Relaxed point defects in CsZn3CdGa3Al2Se9Te3 (P1)

Each is one defect in a periodic cell, named by the atoms that it adds and removes. Nearby atoms may have rearranged, and its site needn't be the most stable one. Unless it was free, the lattice is the bulk crystal's, which may come from another functional.

Te in place of one Cd atom (Al6Cd2Cs3Ga9Se27Te10Zn9, charge +2), loosely relaxed in r2SCAN+rVV10:
66
Lattice="-5.4308 4.8465 7.7664 6.2613 -3.6694 7.821 8.8824 12.1461 -7.8346" pbc="T T T"
Ga 7.892 9.041 -4.366
Zn 6.214 14.05 -2.681
Se 8.792 10.277 -2.452
Se 5.372 11.888 -1.822
Al 10.544 8.903 -1.589
Se 4.668 5.185 -1.394
Se 9.587 6.937 -0.689
Ga 3.491 12.364 -0.417
Cs 6.254 8.483 -0.188
Te 2.671 5.702 0.387
Te 2.744 9.993 0.531
Te 11.685 9.985 0.555
Te 7.836 11.633 1.033
Te 1.636 3.127 1.106
Te 7.242 5.202 1.719
Te 4.441 13.673 1.689
Ga 0.831 10.518 2.317
Ga 9.75 10.472 2.33
Ga 3.623 1.939 2.421
Se 12.577 6.876 2.503
Se 3.66 6.846 2.596
Se -0.074 8.35 2.849
Se 2.647 -0.169 2.881
Se 8.868 8.313 2.873
Al 8.958 3.605 3.038
Al 6.153 12.087 2.969
Al -0.122 3.659 3.076
Se -0.89 1.488 3.499
Ga 5.334 5.297 3.487
Se 5.267 9.954 3.505
Se 8.028 1.49 3.552
Zn 10.668 7.169 4.023
Zn 1.594 7.16 4.1
Se 1.633 11.745 4.223
Se 10.584 11.731 4.218
Se 4.363 3.25 4.289
Zn -1.837 8.718 4.507
Zn 0.963 0.286 4.628
Zn 7.181 8.816 4.566
Se 7.04 13.386 4.781
Se 0.856 4.912 4.857
Se 9.812 4.907 4.852
Zn 6.223 1.791 5.131
Zn 3.557 10.441 5.151
Se -2.861 6.625 5.363
Se 6.08 6.638 5.37
Se 5.406 -0.316 6.037
Se 2.711 8.228 5.968
Al -1.118 5.239 6.214
Al 7.874 5.306 6.197
Se 1.923 1.619 6.424
Se 8.108 10.083 6.411
Se 6.762 3.323 7.011
Se -2.054 3.273 7.085
Ga 3.507 0.17 7.432
Ga 0.9 8.629 7.464
Cs 9.669 13.199 7.584
Cs 3.461 4.766 7.723
Cd -0.013 1.979 8.184
Cd 6.19 10.484 8.17
Te 0.041 6.342 8.353
Te 5.154 7.962 8.832
Te 4.495 1.529 9.518
Se 0.936 3.224 10.301
Ga 2.509 1.708 11.243
Zn -0.993 3.453 11.816

Te in place of one Cd atom (Al6Cd2Cs3Ga9Se27Te10Zn9, charge +1, atomic moments summing to 0.6 μB), relaxed in r2SCAN+rVV10:
66
Lattice="-5.4308 4.8465 7.7664 6.2613 -3.6694 7.821 8.8824 12.1461 -7.8346" pbc="T T T"
Ga 7.904 9.031 -4.373
Zn 6.221 14.046 -2.677
Se 8.783 10.263 -2.448
Se 5.364 11.88 -1.822
Al 10.538 8.892 -1.588
Se 4.759 5.163 -1.466
Se 9.582 6.924 -0.689
Ga 3.483 12.367 -0.421
Cs 6.242 8.457 -0.173
Te 2.879 6.145 0.228
Te 2.738 10.013 0.54
Te 11.675 9.981 0.553
Te 1.661 3.229 1.049
Te 7.834 11.622 1.047
Te 7.212 5.162 1.742
Te 4.446 13.677 1.676
Ga 0.827 10.495 2.338
Ga 9.753 10.463 2.343
Ga 3.52 1.983 2.361
Se 12.569 6.856 2.508
Se 3.704 6.898 2.677
Se -0.06 8.319 2.848
Se 2.638 -0.166 2.892
Se 8.86 8.307 2.876
Al -0.053 3.624 3.002
Al 6.158 12.107 2.984
Al 8.939 3.585 3.051
Se -0.908 1.49 3.51
Ga 5.285 5.278 3.505
Se 5.274 9.983 3.514
Se 8.037 1.463 3.572
Zn 10.656 7.154 4.029
Zn 1.627 7.132 4.099
Se 10.572 11.717 4.236
Se 1.642 11.75 4.22
Se 4.353 3.206 4.276
Zn -1.818 8.692 4.52
Zn 0.943 0.285 4.614
Zn 7.168 8.81 4.57
Se 0.848 4.891 4.835
Se 7.046 13.401 4.793
Se 9.791 4.9 4.858
Zn 6.216 1.785 5.135
Zn 3.54 10.412 5.157
Se -2.859 6.595 5.35
Se 6.09 6.645 5.363
Se 5.397 -0.324 6.044
Se 2.708 8.208 5.996
Al -1.103 5.223 6.207
Al 7.844 5.296 6.212
Se 1.903 1.601 6.428
Se 8.104 10.095 6.412
Se 6.746 3.319 7.011
Se -2.057 3.264 7.091
Ga 3.506 0.176 7.44
Ga 0.871 8.586 7.475
Cs 3.438 4.756 7.692
Cs 9.698 13.252 7.65
Cd -0.021 1.973 8.193
Cd 6.181 10.462 8.173
Te 0.026 6.302 8.368
Te 5.152 7.945 8.854
Te 4.494 1.523 9.52
Se 0.93 3.204 10.311
Ga 2.512 1.682 11.236
Zn -1.008 3.486 11.818

Te in place of one Zn atom (Al6Cd3Cs3Ga9Se27Te10Zn8, charge +2), relaxed in r2SCAN+rVV10:
66
Lattice="-5.4308 4.8465 7.7664 6.2613 -3.6694 7.821 8.8824 12.1461 -7.8346" pbc="T T T"
Ga 7.866 8.992 -4.37
Zn 6.194 14.051 -2.601
Se 8.763 10.252 -2.436
Se 5.361 11.888 -1.801
Al 10.407 8.835 -1.471
Se 4.6 5.262 -1.379
Se 9.496 6.859 -0.624
Ga 6.252 3.89 -0.377
Ga 3.47 12.344 -0.405
Cs 6.161 8.42 -0.132
Cd 2.685 5.655 0.367
Te 2.739 10.007 0.545
Te 11.668 9.953 0.59
Te 1.583 3.133 1.024
Te 7.833 11.649 1.096
Te 7.207 5.19 1.73
Te 4.453 13.663 1.723
Ga 3.634 2.155 2.26
Ga 0.812 10.483 2.33
Ga 9.739 10.474 2.398
Se 3.612 6.873 2.481
Se 12.574 6.865 2.523
Se -0.078 8.319 2.848
Se 2.572 0.027 2.876
Se 8.869 8.321 2.899
Al -0.011 3.6 3.039
Al 8.935 3.618 3.019
Al 6.072 11.998 2.996
Ga 5.24 5.428 3.429
Se -0.957 1.497 3.546
Se 8.053 1.476 3.533
Se 5.243 9.879 3.521
Zn 1.707 7.171 4.015
Zn 10.649 7.134 4.05
Se 4.367 3.29 4.227
Se 1.623 11.73 4.235
Se 10.591 11.778 4.251
Zn -1.75 8.801 4.561
Zn 7.162 8.765 4.609
Zn 0.815 0.301 4.722
Se 0.868 4.91 4.822
Se 9.817 4.893 4.844
Se 6.923 13.086 4.998
Zn 6.345 2.072 5.093
Zn 3.514 10.375 5.162
Se -2.816 6.621 5.335
Se 6.109 6.616 5.375
Se 5.404 -0.242 5.995
Se 2.679 8.205 5.992
Al -1.064 5.249 6.211
Al 7.879 5.254 6.215
Se 1.948 1.621 6.405
Se 8.11 10.094 6.422
Se -2.033 3.303 7.136
Se 6.897 3.277 7.104
Ga 3.429 0.148 7.51
Cs 3.583 4.828 7.563
Cs 9.69 13.171 7.663
Cd -0.012 1.95 8.134
Cd 6.179 10.468 8.188
Te 0.098 6.367 8.326
Te 5.162 7.966 8.843
Te 4.597 1.523 9.455
Se 1.3 3.267 10.083
Ga 2.689 1.656 11.251
Te -0.968 3.376 11.666

Te in place of one Zn atom (Al6Cd3Cs3Ga9Se27Te10Zn8, charge +1, atomic moments summing to 0.6 μB), relaxed in r2SCAN+rVV10:
66
Lattice="-5.4308 4.8465 7.7664 6.2613 -3.6694 7.821 8.8824 12.1461 -7.8346" pbc="T T T"
Ga 7.867 8.996 -4.366
Zn 6.193 14.044 -2.604
Se 8.744 10.228 -2.422
Se 5.351 11.88 -1.796
Al 10.471 8.83 -1.544
Se 4.591 5.246 -1.367
Se 9.511 6.883 -0.639
Ga 6.228 3.856 -0.36
Ga 3.467 12.363 -0.393
Cs 6.164 8.409 -0.124
Cd 2.672 5.677 0.376
Te 2.737 10.024 0.547
Te 11.663 9.959 0.571
Te 1.589 3.164 1.01
Te 7.809 11.615 1.099
Te 7.194 5.168 1.735
Te 4.441 13.672 1.72
Ga 3.534 2.085 2.289
Ga 0.807 10.479 2.335
Ga 9.746 10.463 2.374
Se 3.613 6.869 2.504
Se 12.564 6.858 2.519
Se 2.423 -0.02 2.778
Se -0.085 8.318 2.858
Se 8.86 8.317 2.903
Al -0.005 3.582 3.03
Al 8.919 3.604 3.04
Al 6.098 12.05 3.039
Ga 5.217 5.377 3.434
Se -0.966 1.493 3.55
Se 5.233 9.917 3.519
Se 8.034 1.477 3.582
Zn 10.648 7.139 4.048
Zn 1.692 7.154 4.024
Se 4.366 3.241 4.234
Se 1.62 11.725 4.234
Se 10.585 11.744 4.252
Zn -1.766 8.78 4.571
Zn 7.137 8.776 4.594
Zn 0.825 0.252 4.679
Se 0.866 4.895 4.826
Se 9.814 4.897 4.848
Se 6.969 13.239 4.904
Zn 6.329 2.026 5.194
Zn 3.511 10.369 5.18
Se -2.821 6.596 5.35
Se 6.096 6.613 5.36
Se 2.663 8.195 6.003
Se 5.525 -0.188 6.185
Al -1.062 5.232 6.222
Al 7.88 5.285 6.216
Se 1.953 1.569 6.377
Se 8.093 10.086 6.418
Se -2.029 3.28 7.137
Se 6.907 3.34 7.132
Ga 3.478 0.154 7.508
Cs 3.575 4.817 7.539
Cs 9.667 13.21 7.609
Cd -0.012 1.886 8.106
Cd 6.164 10.468 8.181
Te 0.054 6.352 8.355
Te 5.146 7.964 8.859
Te 4.608 1.508 9.49
Se 1.399 3.155 9.985
Ga 2.705 1.607 11.263
Te -0.735 3.828 11.556

Te in place of one Ga atom (Al6Cd3Cs3Ga8Se27Te10Zn9, charge +3), relaxed in r2SCAN+rVV10:
66
Lattice="-5.4308 4.8465 7.7664 6.2613 -3.6694 7.821 8.8824 12.1461 -7.8346" pbc="T T T"
Ga 7.858 8.949 -4.473
Zn 6.225 14.038 -2.613
Se 8.738 10.211 -2.525
Se 5.379 11.86 -1.844
Al 10.508 8.817 -1.742
Se 4.629 5.303 -1.353
Se 9.586 6.898 -0.748
Ga 3.481 12.335 -0.456
Ga 6.229 3.869 -0.333
Cs 6.225 8.396 -0.169
Cd 2.687 5.661 0.387
Te 11.639 9.811 0.53
Te 2.775 9.948 0.501
Te 7.875 11.599 0.984
Te 1.575 3.189 1.087
Te 4.447 13.638 1.645
Te 7.23 5.185 1.741
Ga 0.816 10.442 2.167
Ga 3.523 2.021 2.37
Se 12.526 6.81 2.425
Ga 9.723 10.502 2.408
Se 3.609 6.867 2.522
Se 2.645 -0.162 2.84
Se 8.899 8.321 2.848
Al 6.161 12.053 2.923
Al 8.915 3.58 3.05
Al 0.071 3.713 3.129
Se -0.157 8.072 3.167
Ga 5.242 5.387 3.43
Se -0.956 1.606 3.505
Se 5.285 9.939 3.452
Se 8.02 1.44 3.58
Zn 10.659 7.123 4.012
Se 1.577 11.643 4.125
Se 10.727 11.826 4.149
Zn 1.846 6.988 4.181
Se 4.348 3.276 4.255
Zn 0.84 0.175 4.423
Zn 7.157 8.764 4.54
Se 7.08 13.354 4.738
Se 9.839 4.883 4.822
Zn -1.952 8.788 4.811
Se 0.896 4.842 5.037
Zn 6.278 2.022 5.143
Zn 3.533 10.391 5.067
Se 6.119 6.617 5.348
Se -2.911 6.634 5.567
Se 5.393 -0.285 5.915
Se 2.696 8.262 6.038
Al 7.885 5.247 6.168
Se 1.793 1.568 6.327
Al -1.099 5.256 6.353
Se 8.128 10.076 6.352
Se 6.912 3.296 7.096
Se -2.056 3.26 7.15
Cs 3.468 4.818 7.513
Te 3.549 0.245 7.572
Cs 9.718 13.18 7.661
Cd 6.17 10.359 8.086
Cd -0.073 2.004 8.309
Te 0.055 6.393 8.425
Te 5.076 7.852 8.815
Te 4.905 2.233 9.827
Se 1.005 3.286 10.318
Ga 2.637 1.879 11.342
Zn -1.061 3.394 11.683

Te in place of one Ga atom (Al6Cd3Cs3Ga8Se27Te10Zn9, charge +1), loosely relaxed in r2SCAN+rVV10:
66
Lattice="-5.4308 4.8465 7.7664 6.2613 -3.6694 7.821 8.8824 12.1461 -7.8346" pbc="T T T"
Ga 7.884 9.017 -4.364
Zn 6.178 14.042 -2.688
Se 8.753 10.234 -2.415
Se 5.358 11.889 -1.817
Al 10.524 8.875 -1.567
Se 4.597 5.235 -1.398
Se 9.572 6.91 -0.689
Ga 3.48 12.368 -0.412
Cs 6.189 8.398 -0.121
Cd 2.73 5.614 0.397
Te 11.675 9.988 0.546
Te 2.766 10.039 0.574
Te 1.531 3.053 0.906
Te 7.824 11.629 1.022
Te 7.151 5.131 1.742
Te 4.462 13.684 1.712
Ga 0.815 10.5 2.34
Ga 9.736 10.464 2.325
Te 3.674 1.986 2.485
Se 3.642 6.854 2.503
Se 12.575 6.866 2.517
Se 2.547 -0.334 2.934
Al -0.11 3.569 2.943
Se -0.077 8.34 2.867
Se 8.866 8.31 2.869
Al 6.174 12.086 2.988
Al 8.904 3.61 3.054
Se -0.957 1.446 3.494
Ga 5.261 5.449 3.539
Se 5.3 9.968 3.512
Se 7.969 1.505 3.586
Zn 10.647 7.147 4.034
Zn 1.713 7.159 4.003
Se 1.642 11.746 4.231
Se 10.561 11.741 4.198
Zn -1.813 8.796 4.535
Zn 7.195 8.808 4.588
Zn 0.834 0.264 4.69
Se 4.392 3.494 4.675
Se 0.877 4.856 4.678
Se 9.818 4.906 4.848
Se 7.045 13.377 4.82
Zn 3.551 10.399 5.136
Zn 6.31 1.969 5.295
Se -2.841 6.613 5.29
Se 6.168 6.678 5.428
Se 5.411 -0.237 6.037
Al -1.082 5.186 6.024
Se 2.723 8.217 5.96
Al 7.91 5.267 6.259
Se 1.888 1.618 6.401
Se 8.117 10.113 6.424
Se -2.062 3.295 7.04
Se 6.97 3.306 7.209
Ga 0.83 8.696 7.332
Ga 3.479 0.178 7.416
Cs 9.655 13.168 7.566
Cs 3.596 4.781 7.846
Te 0.222 6.24 8.028
Cd -0.049 1.989 8.165
Cd 6.181 10.48 8.18
Te 5.146 7.99 8.878
Te 4.477 1.507 9.478
Se 0.916 3.227 10.279
Ga 2.507 1.706 11.211
Zn -0.95 3.412 11.858

Te in place of one Ga atom (Al6Cd3Cs3Ga8Se27Te10Zn9, charge +2, atomic moments summing to 0.7 μB), relaxed in r2SCAN+rVV10:
66
Lattice="-5.4308 4.8465 7.7664 6.2613 -3.6694 7.821 8.8824 12.1461 -7.8346" pbc="T T T"
Ga 7.904 8.988 -4.416
Zn 6.199 14.023 -2.623
Se 8.784 10.245 -2.475
Se 5.367 11.855 -1.82
Al 10.524 8.817 -1.677
Se 4.606 5.288 -1.346
Se 9.584 6.895 -0.713
Ga 6.229 3.869 -0.353
Ga 3.469 12.323 -0.426
Cs 6.2 8.396 -0.154
Cd 2.681 5.656 0.407
Te 2.751 9.979 0.54
Te 11.654 9.714 0.61
Te 7.869 11.594 1.001
Te 1.608 3.153 1.074
Te 7.212 5.175 1.74
Te 4.461 13.649 1.66
Ga 0.825 10.462 2.303
Ga 3.56 2.005 2.356
Ga 9.715 10.452 2.404
Se 12.54 6.822 2.48
Se 3.626 6.878 2.52
Se 2.668 -0.167 2.856
Se 8.863 8.29 2.879
Al 8.926 3.596 3.036
Se -0.064 8.288 2.99
Al 6.167 12.064 2.951
Al 0.024 3.628 3.076
Ga 5.24 5.395 3.447
Se -0.971 1.531 3.508
Se 5.285 9.954 3.491
Se 8.037 1.458 3.553
Zn 10.641 7.11 4.043
Zn 1.779 7.135 4.101
Se 4.372 3.264 4.248
Se 1.626 11.731 4.202
Se 10.629 11.758 4.209
Zn 0.874 0.204 4.453
Zn -1.81 8.819 4.647
Zn 7.153 8.772 4.585
Se 9.812 4.878 4.849
Se 7.081 13.368 4.766
Se 0.862 4.906 4.905
Zn 6.321 2.027 5.142
Zn 3.527 10.383 5.117
Se 6.114 6.617 5.374
Se -2.865 6.652 5.417
Se 5.439 -0.273 5.916
Se 2.707 8.236 6.046
Al 7.87 5.245 6.22
Se 1.757 1.71 6.261
Al -1.1 5.269 6.27
Se 8.133 10.09 6.386
Se -2.067 3.286 7.106
Se 6.895 3.281 7.125
Te 3.479 0.226 7.491
Cs 3.507 4.841 7.582
Cs 9.735 13.187 7.649
Cd 6.186 10.397 8.125
Cd -0.089 2 8.249
Te 0.059 6.373 8.373
Te 5.141 7.911 8.848
Te 4.716 1.861 9.725
Se 0.989 3.244 10.29
Ga 2.558 1.759 11.303
Zn -1.027 3.403 11.7

Te in place of one Al atom (Al5Cd3Cs3Ga9Se27Te10Zn9, charge +3), loosely relaxed in r2SCAN+rVV10:
66
Lattice="-5.4308 4.8465 7.7664 6.2613 -3.6694 7.821 8.8824 12.1461 -7.8346" pbc="T T T"
Se 6.413 10.633 -5.033
Se 7.614 12.753 -4.497
Ga 8.07 8.956 -4.217
Zn 6.144 13.829 -2.723
Se 8.859 10.162 -2.287
Se 5.326 11.802 -1.669
Al 10.666 8.813 -1.557
Se 4.54 5.246 -1.355
Se 9.622 6.936 -0.605
Ga 6.198 3.87 -0.359
Ga 3.432 12.352 -0.31
Cs 6.155 8.403 -0.08
Cd 2.627 5.781 0.359
Te 11.735 10.013 0.534
Te 2.697 10.024 0.604
Te 1.678 3.114 0.973
Te 7.814 11.595 1.012
Te 7.17 5.196 1.723
Te 4.476 13.709 1.72
Ga 9.743 10.454 2.281
Ga 3.605 1.942 2.422
Ga 0.82 10.556 2.39
Se 3.628 6.918 2.469
Se 2.671 -0.209 2.832
Se -0.133 8.404 2.83
Se 8.869 8.311 2.888
Te -0.144 3.484 3.039
Al 6.191 12.087 2.992
Al 8.885 3.676 3.078
Ga 5.212 5.417 3.446
Se 8.014 1.524 3.512
Se 5.273 9.992 3.549
Zn 1.74 7.381 3.933
Zn 10.483 7.182 4.243
Se 10.647 11.662 4.167
Se 4.334 3.294 4.251
Se 1.643 11.762 4.323
Zn -1.817 8.852 4.547
Zn 0.968 0.025 4.588
Zn 7.149 8.798 4.595
Se 0.895 5.079 4.797
Se 7.134 13.388 4.77
Se 9.765 4.91 4.929
Zn 6.259 1.944 5.143
Zn 3.575 10.414 5.225
Se -2.846 6.643 5.33
Se 6.066 6.658 5.383
Se 5.444 -0.257 5.958
Se 2.652 8.226 6.008
Al -1.125 5.25 6.198
Se 1.855 1.586 6.283
Al 7.8 5.288 6.275
Se 8.193 10.135 6.388
Se -1.947 3.161 6.889
Se 6.817 3.294 7.098
Ga 3.483 0.142 7.243
Cs 9.793 13.199 7.468
Cs 3.583 4.977 7.715
Cd 6.321 10.634 8.098
Cd 0.02 1.908 8.166
Te 0.021 6.341 8.318
Te 5.254 8.226 8.976
Te 4.456 1.593 9.434
Se 0.998 3.214 10.226
Ga 2.478 1.692 11.274
Zn -0.948 3.477 11.767

Te in place of one Al atom (Al5Cd3Cs3Ga9Se27Te10Zn9, charge +1), loosely relaxed in r2SCAN+rVV10:
66
Lattice="-5.4308 4.8465 7.7664 6.2613 -3.6694 7.821 8.8824 12.1461 -7.8346" pbc="T T T"
Ga 7.912 8.989 -4.363
Zn 6.208 13.961 -2.703
Se 8.785 10.201 -2.421
Se 5.346 11.852 -1.798
Al 10.571 8.866 -1.579
Se 4.565 5.254 -1.339
Se 9.604 6.94 -0.648
Ga 3.46 12.341 -0.395
Ga 6.224 3.882 -0.337
Cs 6.186 8.397 -0.13
Cd 2.637 5.69 0.396
Te 11.687 10.023 0.53
Te 2.734 9.998 0.55
Te 1.646 3.059 0.989
Te 7.818 11.611 1.024
Te 4.45 13.68 1.679
Te 7.196 5.188 1.752
Ga 9.742 10.465 2.317
Ga 3.58 1.957 2.446
Ga 0.828 10.483 2.351
Se 12.576 6.847 2.547
Se 3.615 6.866 2.509
Se 2.668 -0.209 2.856
Se -0.059 8.323 2.888
Se 8.872 8.313 2.881
Al 6.155 12.086 2.978
Te -0.135 3.597 3.12
Al 8.916 3.608 3.053
Se -1 1.129 3.425
Ga 5.221 5.38 3.46
Se 5.272 9.972 3.529
Se 8.037 1.476 3.554
Zn 10.628 7.122 4.053
Zn 1.761 7.265 4.08
Se 1.632 11.741 4.246
Se 10.636 11.718 4.179
Se 4.358 3.267 4.294
Zn 0.976 0.129 4.592
Zn -1.77 8.812 4.569
Zn 7.156 8.775 4.579
Se 7.062 13.389 4.776
Se 9.796 4.895 4.868
Se 1.074 5.096 5.14
Zn 6.277 1.894 5.175
Zn 3.557 10.448 5.182
Se -2.796 6.613 5.309
Se 6.093 6.623 5.381
Se 5.402 -0.271 6.003
Se 2.71 8.301 6.058
Al 7.848 5.248 6.233
Se 1.825 1.606 6.314
Al -1.047 5.287 6.256
Se 8.121 10.085 6.396
Se -2.002 3.255 6.987
Se 6.87 3.276 7.102
Ga 3.443 0.189 7.301
Cs 9.695 13.178 7.529
Cs 3.551 4.898 7.703
Cd -0.017 1.957 8.178
Cd 6.219 10.487 8.163
Te 0.027 6.393 8.403
Te 5.182 8 8.892
Te 4.339 1.697 9.281
Se 0.926 3.221 10.278
Ga 2.519 1.714 11.198
Zn -0.982 3.471 11.809

Te in place of one Al atom (Al5Cd3Cs3Ga9Se27Te10Zn9, charge +2, atomic moments summing to 0.7 μB), relaxed in r2SCAN+rVV10:
66
Lattice="-5.4308 4.8465 7.7664 6.2613 -3.6694 7.821 8.8824 12.1461 -7.8346" pbc="T T T"
Se 7.786 13.062 -4.463
Ga 7.968 8.974 -4.297
Zn 6.176 13.9 -2.72
Se 8.821 10.185 -2.369
Se 5.338 11.83 -1.745
Al 10.616 8.84 -1.575
Se 4.529 5.243 -1.343
Se 9.622 6.936 -0.624
Ga 3.452 12.349 -0.357
Ga 6.201 3.89 -0.336
Cs 6.175 8.391 -0.108
Cd 2.62 5.737 0.4
Te 11.71 10.014 0.531
Te 2.715 10.014 0.581
Te 1.648 3.088 1.031
Te 7.811 11.601 1.015
Te 7.191 5.202 1.744
Te 4.456 13.693 1.702
Ga 9.738 10.458 2.294
Ga 3.6 1.942 2.442
Ga 0.825 10.528 2.377
Se 3.627 6.898 2.497
Se 12.605 6.883 2.655
Se 2.672 -0.211 2.846
Se 8.867 8.313 2.886
Se -0.092 8.366 2.854
Al 6.169 12.085 2.984
Te -0.168 3.476 3.118
Al 8.905 3.64 3.063
Se 8.017 1.501 3.524
Ga 5.22 5.398 3.454
Se 5.277 9.976 3.537
Zn 1.746 7.317 4.01
Zn 10.571 7.146 4.127
Se 10.647 11.696 4.158
Se 4.347 3.281 4.277
Se 1.645 11.742 4.296
Zn -1.8 8.835 4.542
Zn 0.976 0.1 4.593
Zn 7.158 8.79 4.594
Se 7.099 13.383 4.771
Se 9.781 4.903 4.895
Se 0.987 5.091 4.965
Zn 6.264 1.911 5.157
Zn 3.581 10.426 5.211
Se -2.821 6.634 5.31
Se 6.083 6.641 5.383
Se 5.42 -0.272 5.976
Se 2.668 8.264 6.044
Al -1.087 5.279 6.224
Se 1.852 1.604 6.311
Al 7.828 5.269 6.255
Se 8.159 10.114 6.396
Se -1.974 3.214 6.93
Se 6.842 3.283 7.096
Ga 3.468 0.163 7.278
Cs 9.749 13.183 7.476
Cs 3.549 4.933 7.705
Cd -0.006 1.927 8.168
Cd 6.285 10.573 8.156
Te 0.024 6.375 8.359
Te 5.216 8.109 8.924
Te 4.417 1.631 9.36
Se 0.959 3.219 10.24
Ga 2.506 1.712 11.222
Zn -0.965 3.464 11.782

Cs in place of one Se atom (Al6Cd3Cs4Ga9Se26Te9Zn9, charge +1), relaxed in r2SCAN+rVV10:
66
Lattice="-5.4308 4.8465 7.7664 6.2613 -3.6694 7.821 8.8824 12.1461 -7.8346" pbc="T T T"
Ga 7.856 9.052 -4.376
Zn 6.074 13.932 -2.618
Se 8.759 10.29 -2.465
Se 5.253 11.788 -1.803
Al 10.533 8.952 -1.609
Se 4.56 5.219 -1.339
Se 9.577 7.024 -0.647
Ga 3.405 12.346 -0.406
Cs 6.194 8.407 -0.195
Cd 2.591 5.563 0.401
Te 2.716 9.986 0.532
Te 11.626 10.058 0.527
Te 7.763 11.604 1.013
Te 1.446 3.3 1.53
Te 7.32 5.101 1.598
Te 4.384 13.695 1.663
Ga 3.537 1.904 2.214
Se 3.861 6.88 2.341
Ga 0.819 10.528 2.311
Ga 9.689 10.479 2.333
Se 12.499 6.861 2.517
Se 2.6 -0.189 2.87
Se 0.069 8.301 2.946
Se 8.793 8.31 2.856
Al 8.938 3.539 3.038
Al 6.118 12.139 2.962
Ga 5.434 5.334 3.339
Se -1.096 1.369 3.544
Al -0.499 3.648 3.485
Se 5.242 10.016 3.531
Se 8.115 1.403 3.599
Zn 2.287 8.023 3.754
Se 4.696 3.09 3.987
Zn 10.557 7.119 4.016
Se 10.492 11.725 4.226
Se 1.598 11.775 4.226
Zn 0.88 0.317 4.562
Zn -1.738 8.693 4.631
Zn 7.119 8.779 4.579
Se 9.763 4.867 4.839
Se 7.026 13.416 4.775
Cs 2.264 5.024 5.089
Zn 3.572 10.585 5.184
Zn 6.382 1.768 5.255
Se -2.95 6.588 5.308
Se 6.081 6.556 5.337
Al -1.277 4.924 5.782
Se 5.372 -0.315 6.031
Se 2.789 8.364 6.046
Al 7.834 5.192 6.229
Se 1.859 1.684 6.366
Se 8.075 10.098 6.387
Se -2.225 3.198 7.113
Se 6.85 3.241 7.131
Ga 3.479 0.239 7.393
Ga 0.745 8.602 7.355
Te -0.064 6.184 7.993
Cd -0.115 1.962 8.127
Cd 6.174 10.517 8.143
Cs 3.666 4.703 8.374
Te 5.17 7.976 8.835
Te 4.41 1.461 9.555
Se 0.821 3.231 10.233
Ga 2.375 1.722 11.204
Zn -1.047 3.506 11.804
Cs 0.799 1.21 15.523

Cs in place of one Se atom (Al6Cd3Cs4Ga9Se26Te9Zn9, charge +3), relaxed in r2SCAN+rVV10:
66
Lattice="-5.4308 4.8465 7.7664 6.2613 -3.6694 7.821 8.8824 12.1461 -7.8346" pbc="T T T"
Ga 7.942 9.006 -4.369
Se 8.857 10.217 -2.4
Zn 5.387 14.128 -2.133
Se 5.286 11.803 -1.784
Se 4.708 5.249 -1.494
Al 10.61 8.802 -1.55
Se 9.62 6.91 -0.604
Ga 6.218 3.825 -0.321
Ga 3.368 12.2 -0.333
Cs 6.156 8.358 -0.167
Cd 2.607 5.466 -0.103
Te 2.653 9.875 0.563
Te 11.733 10.016 0.572
Te 1.559 3.027 1.041
Te 7.767 11.529 0.986
Te 4.433 13.609 1.652
Te 7.068 5.191 1.761
Ga 3.568 1.941 2.326
Ga 9.699 10.397 2.267
Ga 0.808 10.527 2.376
Se 3.099 6.45 2.474
Al 1.012 5.017 2.622
Se 12.643 6.927 2.58
Se 2.673 -0.264 2.784
Se -0.079 8.344 2.89
Se 8.844 8.266 2.873
Al 8.864 3.616 3.021
Al 6.115 11.998 2.957
Ga 5.063 5.245 3.444
Se 7.997 1.466 3.483
Se 5.212 9.883 3.496
Cs -0.932 1.689 3.593
Zn 10.611 7.079 4.01
Se 10.525 11.804 4.077
Se 4.28 3.131 4.275
Zn 1.573 7.375 4.34
Se 1.67 11.766 4.259
Zn -1.84 8.807 4.516
Zn 7.104 8.724 4.559
Se 7.047 13.324 4.74
Zn 1.639 -0.255 4.909
Se 9.746 4.88 4.851
Se 0.891 4.963 4.979
Zn 6.236 1.828 5.098
Zn 3.58 10.443 5.202
Se 5.965 6.573 5.308
Se -2.881 6.651 5.342
Se 5.431 -0.351 5.949
Se 2.766 8.293 6.138
Al 7.763 5.234 6.171
Al -1.153 5.278 6.196
Se 1.966 1.543 6.433
Se 8.116 10 6.397
Se 6.815 3.228 7.018
Se -1.999 3.237 7.061
Cs 9.651 13.19 7.418
Ga 3.684 0.208 7.474
Cs 3.52 4.825 7.686
Cd 0 1.829 8.201
Cd 6.267 10.498 8.218
Te 0.04 6.311 8.331
Te 5.17 8.017 8.886
Te 4.659 1.642 9.503
Se 0.989 3.187 10.208
Ga 2.644 1.774 11.192
Zn -0.931 3.38 11.731
